Relaxed surfaces of Cu3I2Se (Imm2)

Miller indices refer to the conventional cell with roughly a = 4.1 Å, b = 12.5 Å, c = 5.9 Å. A slab's termination, or an adsorbate's site, needn't be the most stable one. Unless it was free, the lattice is the bulk crystal's, which may come from another functional.

A (010) slab (9 Cu, 6 I and 3 Se atoms), relaxed in r2SCAN:
18
Lattice="4.0838 0 0 0 5.8568 0 0 0 30.8207" pbc="T T F"
I 0 1.325 6.987
Cu 2.042 2.518 7.893
Cu 0 5.563 9.068
Se 2.042 4.368 9.219
Cu 2.042 2.958 11.058
I 0 1.335 11.256
I 2.042 4.25 13.369
Cu 0 0.021 13.516
Se 0 1.367 15.41
Cu 2.042 2.544 15.41
Cu 0 0.021 17.304
I 2.042 4.25 17.452
I 0 1.335 19.564
Cu 2.042 2.958 19.762
Se 2.042 4.368 21.602
Cu 0 5.563 21.753
Cu 2.042 2.518 22.928
I 0 1.325 23.834

A (031) slab (15 Cu, 10 I and 5 Se atoms), relaxed in r2SCAN with the first 13 atoms held:
30
Lattice="4.0838 0 0 2.0419 10.765 0 0 0 31.9737" pbc="T T F"
Cu 2.042 8.258 11.594
I 2.042 1.037 13.91
I 4.084 4.654 13.869
Se 2.042 8.265 13.916
Cu 4.084 9.223 14.594
Cu 2.042 6.073 14.679
Cu 4.084 2.272 14.979
Se 4.084 2.28 17.301
I 2.042 5.817 17.294
I 4.084 9.434 17.254
Cu 2.042 3.238 17.979
Cu 4.084 0.087 18.064
Cu 4.084 7.052 18.363
I 4.084 3.07 6.938
Cu 2.042 3.253 8.343
I 4.084 7.051 10.509
I 2.042 10.637 10.452
Se 2.042 3.476 10.616
Cu 4.084 4.541 11.194
Cu 2.042 1.235 11.25
I 2.042 3.356 20.693
Se 4.084 7.103 20.691
I 2.042 10.59 20.689
Cu 4.084 4.839 20.769
Cu 2.042 7.97 21.481
Cu 2.042 0.876 22.04
Cu 4.084 0.526 23.697
I 2.042 8.261 24.131
Cu 4.084 9.852 24.091
Se 2.042 1.44 24.352

A (141) slab (15 Cu, 10 I and 5 Se atoms), relaxed in r2SCAN with the first 12 atoms held:
30
Lattice="7.14 0 0 1.1016 9.1429 0 0 0 26.1683" pbc="T T F"
Se 7.007 1.892 11.329
Cu 4.667 7.859 11.699
I 2.166 7.205 12.09
Cu 5.901 3.743 12.19
I 3.4 3.305 12.813
Cu 6.802 0.173 12.926
Se 5.773 8.58 13.609
Cu 2.331 5.404 13.978
I 6.97 4.75 14.369
Cu 3.566 1.289 14.469
I 1.064 0.851 15.093
Cu 5.568 6.861 15.205
I 5.813 2.946 7.268
I 8.125 8.23 8.113
Cu 4.408 4.204 8.911
Cu 0.429 2.791 9.029
Se 2.141 4.371 9.114
Cu 5.922 1.004 9.408
I 3.432 0.478 9.79
Cu 1.168 6.357 9.805
I 5.737 5.758 10.508
Cu 2.125 2.585 10.717
Se 3.449 6.119 15.888
Cu 1.82 7.728 16.225
Cu 7.162 2.999 16.397
I 4.65 2.238 16.667
Cu 2.988 4.097 17.005
Cu 1.24 5.665 17.443
I 6.806 7.587 17.554
Se 1.176 3.554 18.316

A (011) slab (9 Cu, 6 I and 3 Se atoms), relaxed in r2SCAN with the first 8 atoms held:
18
Lattice="4.0838 0 0 2.0419 6.8761 0 0 0 29.5038" pbc="T T F"
Cu 4.084 2.319 11.766
I 4.084 4.901 12.439
Cu 2.042 5.449 13.978
I 4.084 1.193 14.184
Cu 2.042 2.029 15.588
Se 2.042 4.313 16.003
Cu 4.084 4.813 17.065
I 2.042 0.519 17.738
I 4.084 2.447 7.235
Cu 2.042 2.97 8.652
I 2.042 5.603 8.917
Cu 4.084 6.414 10.25
Se 2.042 1.82 10.709
Cu 4.084 0.695 19.432
I 4.084 3.655 19.55
Cu 2.042 5.032 20.373
Cu 4.084 6.559 20.693
Se 4.084 0.079 21.731
